Relaxed surfaces of Sb2O5 (C2/c)

Miller indices refer to the conventional cell with roughly a = 12.7 Å, b = 4.8 Å, c = 5.4 Å, beta = 103.9°. A slab's termination, or an adsorbate's site, needn't be the most stable one. Unless it was free, the lattice is the bulk crystal's, which may come from another functional.

A (100) slab with H2O added as an adsorbate (2 H, 41 O and 16 Sb atoms), relaxed in r2SCAN with the first 40 atoms held:
59
Lattice="4.8068 5.4474 0 -4.8068 5.4474 0 0 0 25.4445" pbc="T T F"
O -2.118 3.796 5.823
O 2.689 3.796 5.823
O -2.689 6.52 5.823
O 2.118 6.52 5.823
Sb 1.312 2.674 6.633
Sb -1.312 5.398 6.633
Sb 3.495 5.398 6.633
Sb 1.312 8.121 6.633
O -0.33 1.657 6.706
O 0.33 4.381 6.706
O -0.33 7.105 6.706
O 0.33 9.828 6.706
O 2.02 2.588 8.416
O -2.02 5.312 8.416
O 2.787 5.312 8.416
O 2.02 8.036 8.416
O 0.383 0.659 9.606
O -0.383 3.383 9.606
O 0.383 6.107 9.606
O -0.383 8.83 9.606
Sb 1.152 2.326 10.094
Sb -1.152 5.05 10.094
Sb 3.655 5.05 10.094
Sb 1.152 7.774 10.094
O -2.769 3.993 10.906
O 2.038 3.993 10.906
O -2.038 6.716 10.906
O 2.769 6.716 10.906
O 0.366 2.376 12.038
O -0.366 5.1 12.038
O 4.441 5.1 12.038
O 0.366 7.823 12.038
Sb -3.556 4.042 12.85
Sb 1.251 4.042 12.85
Sb -1.251 6.766 12.85
Sb 3.556 6.766 12.85
O -2.021 2.986 13.339
O -2.786 5.71 13.339
O 2.021 5.71 13.339
O -2.021 8.433 13.339
O -0.381 1.051 14.534
O 0.37 3.807 14.523
O -0.406 6.505 14.55
O 0.349 9.217 14.509
O -2.735 7.481 16.03
O -2.085 4.654 16.055
Sb 1.102 3.702 16.287
O 2.771 4.708 16.319
Sb -1.154 6.395 16.344
Sb 3.755 6.403 16.325
O 2.097 7.387 16.274
Sb 1.104 9.075 16.258
O 0.241 5.244 17.128
O -4.438 5.277 17.145
O -0.276 8.001 17.094
O -0.23 2.533 17.165
H -3.079 5.968 18.03
O -2.16 6.228 18.329
H -1.77 5.463 18.773

A (100) slab with H2O added as an adsorbate (2 H, 41 O and 16 Sb atoms), relaxed in r2SCAN with the first 40 atoms held:
59
Lattice="4.8068 5.4474 0 -4.8068 5.4474 0 0 0 25.4445" pbc="T T F"
O -2.118 3.796 5.823
O 2.689 3.796 5.823
O -2.689 6.52 5.823
O 2.118 6.52 5.823
Sb 1.312 2.674 6.633
Sb -1.312 5.398 6.633
Sb 3.495 5.398 6.633
Sb 1.312 8.121 6.633
O -0.33 1.657 6.706
O 0.33 4.381 6.706
O -0.33 7.105 6.706
O 0.33 9.828 6.706
O 2.02 2.588 8.416
O -2.02 5.312 8.416
O 2.787 5.312 8.416
O 2.02 8.036 8.416
O 0.383 0.659 9.606
O -0.383 3.383 9.606
O 0.383 6.107 9.606
O -0.383 8.83 9.606
Sb 1.152 2.326 10.094
Sb -1.152 5.05 10.094
Sb 3.655 5.05 10.094
Sb 1.152 7.774 10.094
O -2.769 3.993 10.906
O 2.038 3.993 10.906
O -2.038 6.716 10.906
O 2.769 6.716 10.906
O 0.366 2.376 12.038
O -0.366 5.1 12.038
O 4.441 5.1 12.038
O 0.366 7.823 12.038
Sb -3.556 4.042 12.85
Sb 1.251 4.042 12.85
Sb -1.251 6.766 12.85
Sb 3.556 6.766 12.85
O -2.021 2.986 13.339
O -2.786 5.71 13.339
O 2.021 5.71 13.339
O -2.021 8.433 13.339
O -0.366 1.073 14.517
O -0.372 6.501 14.521
O 0.376 9.233 14.525
O 0.411 3.784 14.556
O 2.725 4.746 16.127
O -2.737 7.409 16.188
O -2.083 4.704 16.253
Sb -1.096 6.412 16.29
Sb 3.705 6.418 16.28
O 2.055 7.435 16.252
Sb 1.075 9.143 16.307
Sb 1.137 3.681 16.354
O -0.287 2.538 17.12
O -4.546 5.291 17.132
O 0.259 5.295 17.13
O -0.309 8.023 17.114
O 1.608 3.598 18.6
H 0.962 2.891 18.775
H 1.136 4.422 18.809

A (100) slab with NH3 added as an adsorbate (3 H, 1 N, 40 O and 16 Sb atoms), relaxed in r2SCAN with the first 40 atoms held:
60
Lattice="4.8068 5.4474 0 -4.8068 5.4474 0 0 0 25.4445" pbc="T T F"
O -2.118 3.796 5.823
O 2.689 3.796 5.823
O -2.689 6.52 5.823
O 2.118 6.52 5.823
Sb 1.312 2.674 6.633
Sb -1.312 5.398 6.633
Sb 3.495 5.398 6.633
Sb 1.312 8.121 6.633
O -0.33 1.657 6.706
O 0.33 4.381 6.706
O -0.33 7.105 6.706
O 0.33 9.828 6.706
O 2.02 2.588 8.416
O -2.02 5.312 8.416
O 2.787 5.312 8.416
O 2.02 8.036 8.416
O 0.383 0.659 9.606
O -0.383 3.383 9.606
O 0.383 6.107 9.606
O -0.383 8.83 9.606
Sb 1.152 2.326 10.094
Sb -1.152 5.05 10.094
Sb 3.655 5.05 10.094
Sb 1.152 7.774 10.094
O -2.769 3.993 10.906
O 2.038 3.993 10.906
O -2.038 6.716 10.906
O 2.769 6.716 10.906
O 0.366 2.376 12.038
O -0.366 5.1 12.038
O 4.441 5.1 12.038
O 0.366 7.823 12.038
Sb -3.556 4.042 12.85
Sb 1.251 4.042 12.85
Sb -1.251 6.766 12.85
Sb 3.556 6.766 12.85
O -2.021 2.986 13.339
O -2.786 5.71 13.339
O 2.021 5.71 13.339
O -2.021 8.433 13.339
O -0.374 1.058 14.529
O 0.355 3.804 14.511
O 0.356 9.218 14.512
O -0.414 6.504 14.56
O -2.72 7.492 16.039
O -2.081 4.653 16.113
Sb 1.106 3.702 16.264
O 2.773 4.707 16.281
Sb 3.751 6.407 16.314
O 2.101 7.4 16.271
Sb 1.1 9.09 16.267
Sb -1.147 6.391 16.368
O 0.276 5.241 17.115
O -4.466 5.278 17.14
O -0.255 8.003 17.124
O -0.216 2.532 17.164
H -3.014 6.088 18.236
N -2.017 6.259 18.411
H -1.589 5.482 18.9
H -1.867 7.122 18.92

A (100) slab (40 O and 16 Sb atoms), relaxed in HSE06+D4 with the first 40 atoms held:
56
Lattice="4.8068 5.4474 0 -4.8068 5.4474 0 0 0 25.4445" pbc="T T F"
O -2.118 3.796 5.823
O 2.689 3.796 5.823
O -2.689 6.52 5.823
O 2.118 6.52 5.823
Sb 1.312 2.674 6.633
Sb -1.312 5.398 6.633
Sb 3.495 5.398 6.633
Sb 1.312 8.121 6.633
O -0.33 1.657 6.706
O 0.33 4.381 6.706
O -0.33 7.105 6.706
O 0.33 9.828 6.706
O 2.02 2.588 8.416
O -2.02 5.312 8.416
O 2.787 5.312 8.416
O 2.02 8.036 8.416
O 0.383 0.659 9.606
O -0.383 3.383 9.606
O 0.383 6.107 9.606
O -0.383 8.83 9.606
Sb 1.152 2.326 10.094
Sb -1.152 5.05 10.094
Sb 3.655 5.05 10.094
Sb 1.152 7.774 10.094
O -2.769 3.993 10.906
O 2.038 3.993 10.906
O -2.038 6.716 10.906
O 2.769 6.716 10.906
O 0.366 2.376 12.038
O -0.366 5.1 12.038
O 4.441 5.1 12.038
O 0.366 7.823 12.038
Sb -3.556 4.042 12.85
Sb 1.251 4.042 12.85
Sb -1.251 6.766 12.85
Sb 3.556 6.766 12.85
O -2.021 2.986 13.339
O -2.786 5.71 13.339
O 2.021 5.71 13.339
O -2.021 8.433 13.339
O -0.388 1.05 14.515
O 0.388 3.774 14.515
O -0.388 6.498 14.515
O 0.388 9.221 14.515
O -2.101 4.728 16.217
O 2.706 4.728 16.217
O -2.706 7.452 16.217
O 2.101 7.452 16.217
Sb 1.093 3.685 16.285
Sb -1.093 6.409 16.285
Sb 3.714 6.409 16.285
Sb 1.093 9.132 16.285
O -0.261 2.546 17.085
O -4.545 5.269 17.085
O 0.261 5.269 17.085
O -0.261 7.993 17.085

A (100) slab with H2O added as an adsorbate (2 H, 41 O and 16 Sb atoms), relaxed in HSE06+D4 with the first 40 atoms held:
59
Lattice="4.8068 5.4474 0 -4.8068 5.4474 0 0 0 25.4445" pbc="T T F"
O -2.118 3.796 5.823
O 2.689 3.796 5.823
O -2.689 6.52 5.823
O 2.118 6.52 5.823
Sb 1.312 2.674 6.633
Sb -1.312 5.398 6.633
Sb 3.495 5.398 6.633
Sb 1.312 8.121 6.633
O -0.33 1.657 6.706
O 0.33 4.381 6.706
O -0.33 7.105 6.706
O 0.33 9.828 6.706
O 2.02 2.588 8.416
O -2.02 5.312 8.416
O 2.787 5.312 8.416
O 2.02 8.036 8.416
O 0.383 0.659 9.606
O -0.383 3.383 9.606
O 0.383 6.107 9.606
O -0.383 8.83 9.606
Sb 1.152 2.326 10.094
Sb -1.152 5.05 10.094
Sb 3.655 5.05 10.094
Sb 1.152 7.774 10.094
O -2.769 3.993 10.906
O 2.038 3.993 10.906
O -2.038 6.716 10.906
O 2.769 6.716 10.906
O 0.366 2.376 12.038
O -0.366 5.1 12.038
O 4.441 5.1 12.038
O 0.366 7.823 12.038
Sb -3.556 4.042 12.85
Sb 1.251 4.042 12.85
Sb -1.251 6.766 12.85
Sb 3.556 6.766 12.85
O -2.021 2.986 13.339
O -2.786 5.71 13.339
O 2.021 5.71 13.339
O -2.021 8.433 13.339
O -0.387 1.042 14.521
O 0.377 3.799 14.51
O -0.407 6.497 14.533
O 0.355 9.208 14.494
O -2.107 4.668 16.032
O -2.706 7.498 16.009
Sb 1.11 9.067 16.23
Sb 1.109 3.694 16.262
O 2.749 4.726 16.316
Sb -1.152 6.388 16.315
Sb 3.758 6.394 16.301
O 2.131 7.408 16.262
O -0.198 2.505 17.13
O 0.223 5.22 17.086
O -4.448 5.258 17.107
O -0.252 7.979 17.054
H -3.08 5.968 17.991
O -2.164 6.224 18.287
H -1.778 5.469 18.746

A (100) slab with NH3 added as an adsorbate (3 H, 1 N, 40 O and 16 Sb atoms), relaxed in HSE06+D4 with the first 40 atoms held:
60
Lattice="4.8068 5.4474 0 -4.8068 5.4474 0 0 0 25.4445" pbc="T T F"
O -2.118 3.796 5.823
O 2.689 3.796 5.823
O -2.689 6.52 5.823
O 2.118 6.52 5.823
Sb 1.312 2.674 6.633
Sb -1.312 5.398 6.633
Sb 3.495 5.398 6.633
Sb 1.312 8.121 6.633
O -0.33 1.657 6.706
O 0.33 4.381 6.706
O -0.33 7.105 6.706
O 0.33 9.828 6.706
O 2.02 2.588 8.416
O -2.02 5.312 8.416
O 2.787 5.312 8.416
O 2.02 8.036 8.416
O 0.383 0.659 9.606
O -0.383 3.383 9.606
O 0.383 6.107 9.606
O -0.383 8.83 9.606
Sb 1.152 2.326 10.094
Sb -1.152 5.05 10.094
Sb 3.655 5.05 10.094
Sb 1.152 7.774 10.094
O -2.769 3.993 10.906
O 2.038 3.993 10.906
O -2.038 6.716 10.906
O 2.769 6.716 10.906
O 0.366 2.376 12.038
O -0.366 5.1 12.038
O 4.441 5.1 12.038
O 0.366 7.823 12.038
Sb -3.556 4.042 12.85
Sb 1.251 4.042 12.85
Sb -1.251 6.766 12.85
Sb 3.556 6.766 12.85
O -2.021 2.986 13.339
O -2.786 5.71 13.339
O 2.021 5.71 13.339
O -2.021 8.433 13.339
O -0.38 1.049 14.516
O 0.36 3.796 14.497
O -0.417 6.497 14.543
O 0.36 9.209 14.497
O -2.693 7.509 16.012
O -2.104 4.666 16.078
Sb 1.11 3.691 16.237
Sb 1.107 9.08 16.238
O 2.752 4.722 16.281
Sb -1.147 6.382 16.336
Sb 3.756 6.394 16.292
O 2.135 7.417 16.263
O -0.185 2.5 17.131
O 0.255 5.213 17.073
O -4.476 5.254 17.106
O -0.233 7.98 17.081
H -3.017 6.07 18.178
N -2.022 6.251 18.358
H -1.589 5.478 18.848
H -1.883 7.114 18.866
